Relaxed structures from a DFT study of interstitial Co in SiC (P63mc)

They can include metastable forms and reference structures, such as a clean host or a free molecule. Learned potentials proposed many of the starting structures, and made any amorphous part.

A periodic cell (C48CoSi48, charge +3), relaxed in r2SCAN:
97
Lattice="0 0 10.0772 9.2335 5.3309 0 0 10.6619 0" pbc="T T T"
Si 4.604 7.989 -0.001
Si 6.145 10.657 0
Si 9.223 10.653 -0.001
Si 7.689 13.32 0
C 1.526 2.626 1.927
C 4.692 2.71 1.852
C 3.073 5.3 1.892
C 6.168 5.34 1.893
C 1.529 7.888 1.855
C 4.584 7.996 1.892
C 7.598 8.04 1.855
C 9.218 10.631 1.892
C 0.022 10.673 1.929
C 3.039 10.668 1.926
C 6.129 10.671 1.893
C 7.708 13.329 1.894
Si 4.632 4.466 2.525
Si 3.082 7.065 2.523
Si 6.109 7.107 2.525
Si 9.049 7.204 2.454
Si 1.531 9.562 2.455
Si 7.661 9.796 2.524
Si 6.181 12.437 2.525
Si 9.21 12.397 2.526
Si 3.244 12.533 2.456
Si 1.529 4.449 2.558
Si 4.619 9.76 2.559
Si 7.675 15.091 2.56
Co 1.528 11.543 3.219
C 0.025 1.752 4.396
C 4.601 4.433 4.414
C 1.529 4.452 4.434
C 3.069 7.108 4.414
C 6.15 7.097 4.416
C 1.531 9.803 4.396
C 4.622 9.758 4.434
C 7.69 9.763 4.415
C 3.035 12.412 4.397
C 6.14 12.427 4.413
C 9.222 12.437 4.417
C 7.671 15.089 4.435
Si 1.528 7.961 5.048
Si 7.661 8.001 5.049
Si 4.631 13.334 5.05
Si 1.53 2.72 5.098
Si 3.073 5.33 5.058
Si 6.138 5.325 5.059
Si 4.61 7.981 5.059
Si 3.122 10.623 5.096
Si 6.154 10.655 5.06
Si 9.218 10.66 5.059
Si 7.681 13.312 5.06
Si 9.172 15.955 5.099
C 1.531 2.661 6.949
C 3.071 5.325 6.935
C 6.145 5.327 6.935
C 1.529 8 6.925
C 4.607 7.986 6.936
C 7.695 7.984 6.926
C 3.071 10.653 6.948
C 6.149 10.657 6.937
C 9.221 10.655 6.936
C 4.598 13.315 6.926
C 7.686 13.318 6.936
C 9.224 15.985 6.949
Si 3.071 3.553 7.57
Si 1.53 6.204 7.556
Si 4.608 6.212 7.571
Si 7.681 6.21 7.569
Si 3.073 8.873 7.568
Si 6.14 8.882 7.556
Si 9.224 8.883 7.569
Si 1.532 11.543 7.56
Si 4.613 11.542 7.569
Si 7.686 11.543 7.572
Si 6.154 14.214 7.556
Si 9.221 14.205 7.57
C 1.531 6.201 9.444
C 6.137 8.884 9.445
C 6.16 14.216 9.444
C 1.532 0.883 9.451
C 3.073 3.544 9.469
C 4.61 6.213 9.465
C 7.691 6.218 9.467
C 3.065 8.879 9.467
C 9.224 8.874 9.468
C 4.606 11.547 9.468
C 7.686 11.544 9.465
C 9.23 14.211 9.468
Si 1.529 7.963 10.043
Si 7.663 8.003 10.042
Si 4.632 13.334 10.042
Si 1.531 2.646 10.057
Si 3.07 5.324 10.076
Si 6.15 5.326 10.076
Si 0.005 10.663 10.057
Si 3.057 10.662 10.056

A periodic cell (C48CoSi48, charge +1, atomic moments summing to 1.7 μB), relaxed in r2SCAN:
97
Lattice="0 0 10.0772 9.2335 5.3309 0 0 10.6619 0" pbc="T T T"
Si 3.083 5.342 0
Si 4.623 7.991 0.001
Si 6.167 10.662 0
Si 9.231 10.672 0.001
Co 1.398 11.466 1.336
C 1.549 2.741 1.902
C 4.633 2.676 1.884
C -0.001 5.334 1.888
C 3.085 5.336 1.886
C 6.144 5.335 1.885
C 9.137 5.278 1.917
C 1.543 7.959 1.885
C 4.618 7.995 1.888
C 7.663 8.02 1.884
C 3.151 10.634 1.904
C 6.163 10.667 1.885
C 7.691 13.317 1.886
Si 4.612 4.45 2.522
Si 7.641 4.413 2.538
Si 1.547 4.48 2.527
Si 3.092 7.096 2.523
Si 6.144 7.105 2.525
Si 4.654 9.762 2.527
Si 7.691 9.793 2.523
Si 6.159 12.433 2.522
Si 9.224 12.432 2.525
Si 3.139 1.812 2.568
Si 9.162 7.223 2.6
Si 1.603 9.656 2.601
C 3.078 1.778 4.431
C 4.612 4.442 4.413
C 7.683 4.437 4.42
C 1.54 4.452 4.414
C 3.081 7.109 4.415
C 6.155 7.108 4.416
C 9.224 7.119 4.447
C 1.543 9.761 4.447
C 4.625 9.771 4.415
C 7.696 9.778 4.415
C 6.152 12.437 4.413
C 9.231 12.44 4.417
Si 1.541 2.681 5.044
Si 4.623 2.67 5.046
Si 0 5.334 5.042
Si 3.08 5.334 5.042
Si 6.148 5.332 5.04
Si 9.223 5.326 5.035
Si 4.619 7.996 5.042
Si 3.092 10.657 5.045
Si 6.159 10.664 5.042
Si 7.69 13.322 5.04
Si 1.541 7.977 5.055
Si 7.679 8.009 5.054
C 1.541 2.674 6.924
C 4.619 2.668 6.926
C 0.001 5.333 6.926
C 3.08 5.334 6.926
C 6.148 5.33 6.921
C 9.228 5.329 6.923
C 1.54 7.988 6.93
C 4.617 7.998 6.926
C 7.688 8.004 6.929
C 3.085 10.66 6.924
C 6.158 10.663 6.926
C 7.689 13.322 6.922
Si 1.547 0.894 7.519
Si 3.086 3.561 7.548
Si 7.68 6.226 7.535
Si 3.079 8.879 7.549
Si 9.228 8.89 7.548
Si 4.626 11.554 7.548
Si 9.23 14.201 7.535
Si 6.157 3.555 7.555
Si 1.541 6.214 7.56
Si 4.616 6.223 7.556
Si 6.152 8.89 7.56
Si 7.696 11.548 7.556
C 1.548 0.897 9.383
C 3.094 3.568 9.443
C 4.617 6.223 9.449
C 7.665 6.229 9.429
C 3.08 8.871 9.445
C 9.222 8.897 9.444
C 4.636 11.559 9.443
C 7.697 11.55 9.45
C 9.227 14.187 9.43
C 6.157 3.556 9.45
C 1.541 6.217 9.454
C 6.154 8.889 9.454
Si 9.167 5.294 9.938
Si 1.541 2.736 10.026
Si 3.14 10.63 10.027
Si 4.62 2.669 10.074
Si 6.141 5.328 10.074
Si 1.539 7.99 10.072
Si 7.689 8.002 10.071
Si 7.684 13.317 10.075

A periodic cell (C48CoSi48, charge -1), relaxed in r2SCAN:
97
Lattice="0 0 10.0772 9.2335 5.3309 0 0 10.6619 0" pbc="T T T"
Si 4.609 2.661 0.012
Si 3.077 5.336 0.014
Si 6.15 5.329 0.014
Si 1.537 8.005 0.012
Si 4.619 7.994 0.014
Si 7.701 7.992 0.012
Si 6.159 10.659 0.015
Si 9.232 10.666 0.014
Si 7.69 13.323 0.015
Co 1.53 0.887 1.289
C 4.63 2.673 1.897
C 1.543 2.779 1.938
C 3.078 5.346 1.9
C 6.136 5.327 1.9
C 9.131 5.271 1.938
C 1.537 7.981 1.896
C 4.628 7.987 1.899
C 7.68 8.004 1.895
C 3.174 10.609 1.937
C 6.168 10.655 1.9
C 9.23 10.678 1.9
C 7.681 13.315 1.9
Si 4.604 4.447 2.526
Si 7.664 4.427 2.535
Si 1.536 4.469 2.534
Si 3.083 7.114 2.525
Si 6.154 7.097 2.526
Si 4.636 9.759 2.533
Si 7.702 9.776 2.526
Si 6.153 12.427 2.526
Si 9.221 12.444 2.526
Si 3.109 1.796 2.555
Si 9.195 7.126 2.555
Si 1.533 9.733 2.555
C 3.079 1.779 4.435
C 4.607 4.442 4.424
C 7.673 4.431 4.429
C 1.538 4.463 4.428
C 3.079 7.114 4.423
C 6.157 7.102 4.424
C 9.227 7.11 4.435
C 1.536 9.768 4.435
C 4.631 9.762 4.428
C 7.699 9.773 4.424
C 6.149 12.431 4.424
C 9.228 12.444 4.425
Si 1.537 2.677 5.034
Si 0.001 5.337 5.05
Si 3.075 5.338 5.05
Si 6.149 5.326 5.05
Si 9.221 5.326 5.034
Si 4.622 7.995 5.05
Si 3.085 10.656 5.035
Si 6.158 10.655 5.049
Si 7.685 13.325 5.049
Si 4.615 2.665 5.051
Si 1.537 7.996 5.052
Si 7.693 7.996 5.052
C 1.538 2.675 6.917
C 4.617 2.665 6.935
C 3.078 5.335 6.936
C 6.15 5.329 6.936
C 9.224 5.326 6.917
C 1.536 7.994 6.936
C 4.618 7.994 6.937
C 7.691 7.998 6.936
C 3.083 10.657 6.917
C 6.158 10.66 6.936
C 9.231 10.666 6.937
C 7.69 13.323 6.936
Si 1.537 0.889 7.537
Si 0 3.555 7.562
Si 3.078 3.555 7.562
Si 6.154 3.553 7.571
Si 1.539 6.22 7.572
Si 4.616 6.22 7.572
Si 7.693 6.219 7.562
Si 3.077 8.885 7.563
Si 6.155 8.884 7.572
Si 4.616 11.549 7.562
Si 7.694 11.549 7.572
Si 9.231 14.215 7.562
C 1.541 0.889 9.348
C 3.089 3.566 9.453
C 6.155 3.553 9.465
C 1.539 6.222 9.465
C 4.616 6.22 9.463
C 7.68 6.222 9.453
C 3.082 8.872 9.454
C 6.157 8.884 9.465
C 9.225 8.896 9.453
C 7.695 11.549 9.463
C 4.632 11.553 9.453
C 9.228 14.203 9.453
Si 1.54 2.702 10.063
Si 9.2 5.312 10.063
Si 3.108 10.645 10.063

A periodic cell (C48CoSi48, atomic moments summing to 0.9 μB), relaxed in r2SCAN:
97
Lattice="0 0 10.0772 9.2335 5.3309 0 0 10.6619 0" pbc="T T T"
Si 4.613 2.665 -0.001
Si 3.079 5.339 0.003
Si 6.147 5.331 0
Si 4.62 7.994 0.003
Si 6.161 10.661 0.003
Si 9.232 10.668 0.003
Si 7.689 13.321 0.001
Co 1.504 11.523 1.361
C 4.627 2.673 1.887
C 1.538 2.766 1.894
C 0.004 5.337 1.89
C 3.086 5.346 1.889
C 6.144 5.332 1.889
C 9.127 5.285 1.855
C 1.536 7.977 1.887
C 4.623 7.996 1.889
C 7.673 8.007 1.887
C 3.172 10.614 1.902
C 6.172 10.661 1.888
C 7.688 13.316 1.889
Si 4.609 4.449 2.521
Si 7.664 4.424 2.526
Si 1.55 4.475 2.526
Si 3.087 7.112 2.52
Si 6.149 7.102 2.521
Si 4.653 9.765 2.528
Si 7.703 9.781 2.52
Si 6.156 12.43 2.522
Si 9.224 12.437 2.522
Si 9.187 7.17 2.581
Si 1.582 9.705 2.579
Si 3.124 12.461 2.569
C 3.079 1.779 4.434
C 4.61 4.442 4.414
C 7.676 4.433 4.415
C 1.538 4.458 4.416
C 3.079 7.112 4.414
C 6.155 7.104 4.415
C 9.225 7.109 4.44
C 1.534 9.766 4.438
C 4.629 9.765 4.417
C 7.697 9.774 4.414
C 6.151 12.434 4.415
C 9.229 12.441 4.415
Si 1.537 2.679 5.036
Si 4.621 2.669 5.046
Si -0.001 5.335 5.041
Si 3.077 5.336 5.042
Si 6.148 5.328 5.039
Si 9.217 5.322 5.033
Si 1.538 7.985 5.048
Si 4.619 7.994 5.042
Si 7.684 8.002 5.048
Si 3.088 10.655 5.036
Si 6.159 10.66 5.042
Si 7.688 13.324 5.04
C 1.536 2.672 6.917
C 4.618 2.667 6.926
C 3.077 5.333 6.926
C 6.148 5.329 6.924
C 9.222 5.325 6.914
C 1.538 7.99 6.926
C 4.616 7.994 6.928
C 7.687 8.001 6.925
C 3.08 10.658 6.917
C 6.156 10.662 6.927
C 9.231 10.664 6.927
C 7.689 13.323 6.924
Si 1.534 0.887 7.529
Si 3.08 3.556 7.55
Si 7.685 6.223 7.543
Si 9.231 14.207 7.544
Si 6.156 3.555 7.559
Si 1.538 6.217 7.561
Si 4.615 6.22 7.56
Si 3.076 8.881 7.551
Si 6.152 8.887 7.561
Si 9.228 8.887 7.55
Si 7.693 11.55 7.56
Si 4.618 11.552 7.551
C 1.53 0.89 9.372
C 3.092 3.567 9.441
C 7.67 6.229 9.431
C 3.08 8.87 9.443
C 9.22 8.897 9.441
C 4.633 11.557 9.442
C 9.229 14.192 9.432
C 6.156 3.555 9.455
C 1.54 6.22 9.455
C 4.615 6.221 9.453
C 6.155 8.887 9.454
C 7.694 11.55 9.453
Si 1.54 2.716 10.032
Si 9.174 5.297 10.009
Si 3.119 10.64 10.037
Si 1.537 8 10.075
Si 7.694 7.996 10.075

A periodic cell (C48CoSi48, charge +2, atomic moments summing to 1 μB), relaxed in r2SCAN:
97
Lattice="0 0 10.0772 9.2335 5.3309 0 0 10.6619 0" pbc="T T T"
Si 3.066 5.319 0.003
Si 6.144 5.327 0
Si 4.601 7.989 0
Si 9.222 10.649 0
Si 6.142 10.655 0.002
Si 7.688 13.315 -0.001
C 1.527 2.626 1.929
C 3.068 5.302 1.895
C 6.149 5.338 1.891
C 1.525 7.902 1.856
C 4.584 7.993 1.892
C 7.606 8.03 1.857
C 9.217 10.631 1.892
C 3.044 10.668 1.925
C 6.128 10.665 1.894
C 7.699 13.315 1.89
C 4.689 13.367 1.857
C 9.199 15.971 1.882
Si 9.057 7.158 2.449
Si 1.498 9.595 2.447
Si 4.624 4.463 2.528
Si 3.074 7.072 2.523
Si 6.11 7.105 2.524
Si 7.663 9.786 2.523
Si 6.178 12.432 2.528
Si 9.21 12.399 2.524
Si 3.241 12.528 2.485
Si 7.664 15.085 2.533
Si 1.526 4.439 2.552
Si 4.609 9.76 2.551
Co 1.544 0.892 3.26
C 0.009 1.76 4.408
C 4.61 4.442 4.418
C 1.533 4.45 4.431
C 3.072 7.109 4.414
C 6.154 7.103 4.415
C 1.53 9.792 4.406
C 4.622 9.762 4.431
C 7.693 9.767 4.415
C 6.153 12.432 4.418
C 9.23 12.438 4.415
C 3.103 12.452 4.438
C 7.673 15.091 4.422
Si 1.534 7.975 5.046
Si 7.675 8.002 5.046
Si 1.549 2.71 5.088
Si 3.077 5.331 5.055
Si 6.143 5.329 5.051
Si 9.175 5.297 5.09
Si 4.613 7.987 5.054
Si 3.124 10.646 5.088
Si 6.157 10.659 5.055
Si 9.224 10.66 5.054
Si 4.639 13.339 5.065
Si 7.688 13.315 5.051
C 1.534 2.66 6.949
C 3.073 5.325 6.935
C 6.147 5.328 6.931
C 1.533 7.997 6.926
C 4.608 7.988 6.934
C 7.693 7.989 6.926
C 3.072 10.658 6.948
C 6.149 10.658 6.935
C 9.223 10.656 6.934
C 4.616 13.325 6.943
C 7.689 13.319 6.931
C 9.221 15.984 6.947
Si 3.077 3.551 7.571
Si 1.532 6.206 7.556
Si 4.61 6.213 7.568
Si 7.678 6.214 7.565
Si 3.074 8.877 7.566
Si 6.142 8.883 7.556
Si 9.226 8.882 7.567
Si 1.53 11.543 7.563
Si 4.616 11.548 7.571
Si 7.687 11.544 7.568
Si 6.16 14.216 7.562
Si 9.223 14.202 7.565
C 1.529 6.199 9.446
C 6.135 8.883 9.446
C 6.162 14.217 9.45
C 3.07 3.54 9.47
C 4.604 6.212 9.462
C 7.68 6.217 9.456
C 3.063 8.879 9.466
C 9.223 8.871 9.467
C 1.521 11.537 9.455
C 4.604 11.547 9.469
C 7.684 11.539 9.462
C 9.226 14.202 9.456
Si 1.526 7.965 10.046
Si 7.662 7.998 10.046
Si 1.529 2.639 10.07
Si 3.053 10.662 10.069
Si 4.63 13.333 10.05
Si 9.215 15.98 10.057

A periodic cell (C48CoSi48, charge +2, atomic moments summing to 2.6 μB), relaxed in r2SCAN:
97
Lattice="0 0 10.0772 9.2335 5.3309 0 0 10.6619 0" pbc="T T T"
Si 3.072 5.324 0
Si 6.146 5.326 0.001
Si 4.606 7.987 -0.001
Si 6.148 10.657 0
Si 9.221 10.654 -0.001
Si 7.688 13.318 0.001
C 1.528 2.663 1.894
C 3.075 5.312 1.89
C 6.155 5.334 1.891
C 1.529 7.912 1.861
C 4.595 7.99 1.889
C 7.618 8.028 1.861
C 9.219 10.643 1.889
C 3.072 10.652 1.894
C 6.139 10.666 1.89
C 7.698 13.322 1.891
C 4.674 13.359 1.861
C 9.221 15.984 1.895
Si 9.099 7.172 2.424
Si 1.529 9.623 2.424
Si 3.19 12.502 2.421
Si 1.529 4.45 2.53
Si 4.621 4.458 2.523
Si 3.08 7.076 2.522
Si 6.118 7.102 2.523
Si 4.62 9.758 2.53
Si 7.67 9.789 2.522
Si 6.172 12.432 2.523
Si 9.21 12.407 2.523
Si 7.671 15.089 2.533
Co 1.528 0.881 3.464
C 4.605 4.436 4.413
C 1.53 4.455 4.419
C 3.07 7.103 4.413
C 6.146 7.098 4.414
C 9.21 7.108 4.443
C 1.528 9.751 4.443
C 4.625 9.757 4.419
C 7.687 9.767 4.413
C 3.08 12.438 4.443
C 6.146 12.429 4.413
C 9.222 12.434 4.414
C 7.667 15.087 4.422
Si 3.076 5.331 5.049
Si 4.611 7.98 5.048
Si 6.157 10.657 5.049
Si 9.218 10.662 5.048
Si 1.53 2.737 5.105
Si 6.137 5.327 5.05
Si 1.53 7.96 5.051
Si 7.66 8.004 5.051
Si 3.137 10.616 5.104
Si 4.633 13.335 5.052
Si 7.683 13.31 5.051
Si 9.156 15.947 5.106
C 3.072 5.324 6.93
C 6.145 5.326 6.931
C 1.53 7.989 6.932
C 4.607 7.987 6.93
C 7.685 7.99 6.932
C 6.148 10.657 6.93
C 9.222 10.655 6.93
C 4.609 13.321 6.933
C 7.687 13.317 6.931
C 1.53 2.664 6.958
C 3.074 10.652 6.958
C 9.22 15.983 6.958
Si 3.079 3.556 7.569
Si 1.531 6.203 7.557
Si 4.608 6.213 7.565
Si 7.674 6.217 7.569
Si 3.073 8.866 7.568
Si 6.139 8.883 7.557
Si 9.216 8.887 7.568
Si 1.531 11.544 7.565
Si 4.621 11.547 7.569
Si 7.687 11.543 7.565
Si 6.156 14.214 7.558
Si 9.223 14.197 7.569
C 1.531 6.199 9.447
C 6.136 8.885 9.447
C 6.161 14.216 9.448
C 3.076 3.547 9.461
C 4.609 6.213 9.458
C 7.684 6.218 9.462
C 3.067 8.874 9.46
C 9.22 8.877 9.46
C 1.532 11.544 9.456
C 4.612 11.549 9.461
C 7.687 11.544 9.458
C 9.229 14.205 9.462
Si 1.53 7.966 10.047
Si 7.666 8.001 10.047
Si 4.628 13.332 10.048
Si 1.53 2.659 10.055
Si 3.069 10.655 10.055
Si 9.225 15.986 10.056

A periodic cell (C48CoSi48, charge +3), relaxed in r2SCAN:
97
Lattice="0 0 10.0772 9.2335 5.3309 0 0 10.6619 0" pbc="T T T"
Si 3.078 5.346 0.022
Si 9.219 5.322 0.025
Si 6.18 5.362 0.004
Si 1.524 7.956 0.004
Si 4.63 7.957 0.003
Si 7.652 8.003 0.004
Si 6.168 10.654 0.022
Si 9.205 10.693 0.003
Si 7.734 13.333 0.004
Co 3.076 1.776 0.626
C 1.56 2.651 1.862
C 4.591 2.651 1.863
C 0 5.324 1.884
C 3.076 5.343 1.892
C 6.152 5.325 1.884
C 9.221 5.324 1.894
C 1.54 7.997 1.885
C 4.61 8 1.884
C 7.696 7.997 1.885
C 3.076 10.687 1.864
C 6.165 10.655 1.892
C 7.687 13.327 1.884
Si 7.684 4.436 2.533
Si 1.548 4.47 2.522
Si 4.602 4.469 2.523
Si 3.075 7.116 2.532
Si 6.153 7.107 2.527
Si 9.212 7.084 2.523
Si 1.507 9.767 2.524
Si 4.644 9.768 2.522
Si 7.7 9.767 2.532
Si 6.171 12.413 2.523
Si 9.231 12.438 2.527
Si 3.077 1.776 2.736
C 0.001 1.78 4.412
C 1.535 4.436 4.411
C 4.615 4.436 4.412
C 7.696 4.444 4.418
C 3.075 7.101 4.418
C 6.153 7.107 4.406
C 1.541 9.773 4.413
C 4.609 9.774 4.411
C 7.687 9.775 4.418
C 6.149 12.441 4.412
C 9.231 12.437 4.407
C 3.075 1.776 4.519
Si 0.001 0.001 5.042
Si 3.076 5.326 5.042
Si 6.162 5.337 5.032
Si 1.535 7.985 5.032
Si 4.617 7.985 5.032
Si 7.682 7.999 5.032
Si 6.15 10.663 5.042
Si 9.223 10.668 5.032
Si 7.702 13.33 5.032
Si 1.506 2.682 5.067
Si 4.644 2.681 5.067
Si 3.076 10.626 5.067
C 0.006 0.004 6.943
C 1.524 2.672 6.946
C 4.628 2.672 6.947
C 3.076 5.322 6.942
C 6.16 5.338 6.917
C 1.534 7.987 6.916
C 4.619 7.987 6.916
C 7.683 7.997 6.916
C 3.076 10.646 6.946
C 6.147 10.665 6.942
C 9.226 10.669 6.916
C 7.703 13.328 6.917
Si 1.547 0.893 7.539
Si 3.077 3.543 7.539
Si 6.188 3.573 7.521
Si 1.532 6.212 7.549
Si 4.623 6.212 7.55
Si 3.077 8.845 7.522
Si 6.146 8.882 7.549
Si 9.199 8.903 7.522
Si 4.607 11.555 7.539
Si 7.697 6.228 7.55
Si 0.008 8.882 7.55
Si 7.691 11.559 7.55
C 6.248 3.608 9.416
C 1.528 6.193 9.448
C 4.625 6.196 9.448
C 3.076 8.776 9.417
C 6.129 8.888 9.448
C 9.138 8.938 9.418
C 7.678 11.57 9.448
C 1.563 0.901 9.474
C 3.074 3.529 9.473
C 7.712 6.239 9.45
C 0.026 8.889 9.45
C 4.593 11.561 9.473
Si 1.357 2.772 10.001
Si 4.797 2.769 10
Si 3.077 10.452 10

A periodic cell (C48CoSi48, charge +1, atomic moments summing to 1.9 μB), relaxed in r2SCAN:
97
Lattice="0 0 10.0772 9.2335 5.3309 0 0 10.6619 0" pbc="T T T"
C 3.133 5.371 1.848
C 6.079 10.702 1.848
C 9.223 15.917 1.849
C 1.538 2.661 1.887
C 4.6 2.679 1.882
C 6.157 5.332 1.881
C 1.535 7.987 1.882
C 4.613 8.009 1.882
C 7.675 7.992 1.886
C 3.055 10.663 1.882
C 9.223 10.674 1.887
C 7.677 13.318 1.881
Si 4.63 4.447 2.515
Si 1.657 4.518 2.455
Si 9.222 6.96 2.454
Si 3.082 7.13 2.514
Si 6.136 7.104 2.521
Si 1.538 9.751 2.515
Si 4.58 9.778 2.514
Si 7.554 9.848 2.454
Si 3.075 12.435 2.522
Si 9.222 12.449 2.52
Si 6.129 12.46 2.514
Si 7.673 15.082 2.514
Co 9.222 8.887 3.353
C 4.609 4.446 4.407
C 7.684 4.44 4.405
C 1.563 4.464 4.428
C 3.07 7.112 4.406
C 6.133 7.103 4.411
C 9.223 7.071 4.428
C 1.528 9.773 4.407
C 4.603 9.777 4.406
C 7.65 9.794 4.427
C 3.079 12.434 4.412
C 6.142 12.442 4.406
C 9.223 12.454 4.411
Si 4.611 2.672 5.037
Si 3.087 5.345 5.046
Si 6.148 5.327 5.036
Si 1.534 8 5.037
Si 4.603 8.003 5.037
Si 3.066 10.658 5.037
Si 6.126 10.675 5.045
Si 7.679 13.33 5.037
Si 9.223 15.973 5.046
Si 1.57 2.645 5.07
Si 7.644 7.974 5.069
Si 9.224 10.711 5.069
C 1.53 2.667 6.936
C 4.605 2.671 6.92
C 3.075 5.337 6.928
C 6.149 5.331 6.92
C 9.223 5.325 6.928
C 1.532 7.996 6.92
C 4.607 8.002 6.921
C 7.683 7.997 6.935
C 3.064 10.663 6.921
C 6.139 10.668 6.927
C 9.223 10.665 6.935
C 7.681 13.328 6.92
Si 4.598 11.558 7.549
Si 9.224 14.206 7.55
Si 1.529 0.884 7.557
Si 3.073 3.56 7.556
Si 6.146 3.556 7.553
Si 1.535 6.225 7.555
Si 4.617 6.227 7.551
Si 7.685 6.215 7.556
Si 3.068 8.887 7.553
Si 6.141 8.891 7.556
Si 9.223 8.887 7.556
Si 7.68 11.556 7.555
C 3.07 3.562 9.449
C 6.146 3.556 9.448
C 1.534 6.22 9.449
C 4.621 6.23 9.439
C 7.69 6.217 9.449
C 3.07 8.887 9.448
C 6.146 8.892 9.449
C 9.225 8.887 9.45
C 4.595 11.561 9.438
C 7.681 11.551 9.448
C 9.225 14.202 9.439
C 1.527 0.887 9.45
Si 3.086 5.345 10.042
Si 6.127 10.675 10.042
Si 9.224 15.972 10.042
Si 1.528 2.668 10.062
Si 4.604 2.671 10.069
Si 6.15 5.332 10.068
Si 1.532 7.995 10.069
Si 4.609 8.002 10.07
Si 7.686 7.998 10.062
Si 3.064 10.663 10.069
Si 9.223 10.662 10.062
Si 7.682 13.326 10.069

A periodic cell (C92CoSi92, charge +3), relaxed in r2SCAN:
185
Lattice="1.5389 7.9964 10.0772 10.7724 7.9964 0 -9.2335 10.6619 0" pbc="T T T"
Si -0.001 5.336 0.001
Si 3.078 5.335 0
Si -4.618 7.995 0
Si -1.543 7.991 0.004
Si 1.536 7.992 0.008
Si 4.617 7.991 0.004
Si 7.695 7.996 0.001
Si -3.078 10.655 0.003
Si -0.005 10.653 0.007
Si 3.073 10.653 0.006
Si -1.531 13.327 0
Si 1.536 13.316 0.001
Si 4.616 13.316 0.001
Si -0.001 15.995 0.001
C 9.145 10.714 1.849
C -4.529 13.378 1.848
C 1.538 2.632 1.925
C 0.002 5.322 1.893
C 3.076 5.32 1.893
C -4.629 8.003 1.893
C -1.543 7.992 1.893
C 1.538 7.991 1.896
C 4.619 7.992 1.892
C 7.706 8.002 1.893
C -6.186 10.678 1.926
C -3.088 10.663 1.895
C -0.007 10.655 1.894
C 3.071 10.654 1.893
C 6.137 10.659 1.888
C -1.519 13.332 1.889
C 1.537 13.308 1.889
C 4.617 13.307 1.889
C 7.677 13.34 1.886
C 3.077 15.889 1.85
C -3.063 16.006 1.886
C 0.01 16 1.893
C 1.568 18.675 1.926
Si -1.561 4.485 2.519
Si -3.081 7.113 2.524
Si -0.001 7.11 2.524
Si 3.077 7.11 2.524
Si 6.159 7.113 2.523
Si -1.538 9.765 2.526
Si 1.534 9.768 2.525
Si 4.605 9.769 2.525
Si 7.649 9.772 2.521
Si 10.594 9.877 2.451
Si -3.031 12.436 2.52
Si 0.004 12.426 2.525
Si 3.076 12.425 2.527
Si 6.152 12.431 2.525
Si -5.978 12.54 2.45
Si -4.594 15.145 2.518
Si -1.535 15.107 2.524
Si 1.515 15.062 2.523
Si 4.639 15.062 2.523
Si 3.077 17.562 2.453
Si 1.538 4.463 2.553
Si -4.601 9.762 2.555
Si -0.018 17.761 2.556
Co 3.077 19.545 3.219
C 1.539 4.458 4.43
C 0 7.11 4.417
C 3.078 7.109 4.417
C -4.604 9.763 4.431
C -1.536 9.772 4.418
C 1.539 9.772 4.419
C 4.618 9.771 4.419
C 7.697 9.769 4.413
C -6.19 12.417 4.393
C -3.083 12.434 4.41
C -0.003 12.438 4.419
C 3.076 12.436 4.421
C 6.155 12.439 4.419
C 9.239 12.436 4.41
C -4.622 15.101 4.41
C -1.544 15.102 4.416
C 1.536 15.107 4.415
C 4.617 15.107 4.414
C 7.698 15.101 4.416
C -3.084 17.767 4.417
C -0.016 17.76 4.433
C 3.075 17.807 4.395
C 1.572 20.415 4.393
Si -0.007 5.346 5.05
Si -1.537 7.997 5.044
Si 1.539 7.998 5.042
Si 4.614 7.998 5.041
Si 0.003 10.659 5.044
Si 3.077 10.658 5.041
Si 6.148 10.665 5.045
Si 9.205 10.677 5.039
Si -4.588 13.342 5.039
Si -1.536 13.329 5.044
Si 1.539 13.318 5.046
Si 4.613 13.318 5.046
Si 7.689 13.328 5.043
Si -3.076 15.994 5.046
Si 3.077 15.957 5.044
Si -3.062 10.657 5.05
Si -6.15 16.008 5.051
Si -0.011 15.978 5.053
Si 6.166 15.977 5.053
Si 1.483 18.626 5.097
Si 4.67 18.625 5.096
Si -1.558 18.656 5.052
Si 3.076 21.385 5.093
C 1.54 8 6.931
C -3.08 10.659 6.93
C 0 10.663 6.935
C 3.079 10.665 6.931
C 6.159 10.66 6.933
C -4.63 13.317 6.913
C -1.546 13.326 6.926
C 1.537 13.328 6.932
C 4.619 13.328 6.932
C 7.701 13.328 6.926
C 10.775 13.33 6.933
C -6.155 15.994 6.936
C -3.084 15.992 6.93
C -0.006 15.987 6.934
C 3.075 16.002 6.919
C 6.157 15.988 6.934
C 9.237 15.994 6.932
C -4.618 18.66 6.931
C -1.543 18.656 6.935
C 1.533 18.653 6.949
C 4.614 18.652 6.947
C 0.015 21.315 6.915
C 3.076 21.321 6.944
Si 3.078 8.888 7.545
Si 7.7 11.555 7.546
Si 0.001 8.885 7.557
Si -1.544 11.551 7.554
Si 1.541 11.55 7.557
Si 4.617 11.551 7.556
Si -3.08 14.217 7.554
Si -0.005 14.21 7.563
Si 3.078 14.21 7.558
Si 6.16 14.211 7.563
Si 9.235 14.22 7.561
Si -7.695 16.889 7.559
Si -4.616 16.887 7.559
Si -1.544 16.877 7.566
Si 1.53 16.869 7.573
Si 4.621 16.869 7.573
Si 7.698 16.877 7.564
Si -3.082 19.545 7.559
Si -0.011 19.545 7.572
Si 3.074 19.542 7.576
Si 6.161 19.541 7.568
Si 1.537 22.222 7.568
Si 4.619 22.213 7.56
C 3.079 8.889 9.447
C -1.555 11.556 9.442
C -3.089 14.215 9.449
C -1.52 22.218 9.437
C 4.616 22.195 9.444
C 4.618 11.549 9.462
C 1.541 11.55 9.464
C -0.004 14.211 9.456
C 3.078 14.215 9.453
C 6.158 14.21 9.456
C 9.24 14.22 9.455
C -4.62 16.886 9.464
C -1.543 16.878 9.458
C 1.536 16.874 9.459
C 4.614 16.873 9.459
C 7.696 16.878 9.458
C 10.777 16.885 9.465
C -3.081 19.547 9.465
C -0.003 19.546 9.46
C 3.072 19.539 9.459
C 6.149 19.541 9.454
C 1.543 22.214 9.457
C 3.082 24.883 9.464
Si -0.022 10.678 10.036
Si -3.053 21.337 10.034
Si 4.617 23.964 10.039
Si 1.553 8.007 10.054
Si 3.08 10.652 10.054
Si -1.547 13.331 10.073
Si 7.703 13.333 10.072
Si -4.629 18.667 10.056
Si 7.687 18.654 10.076
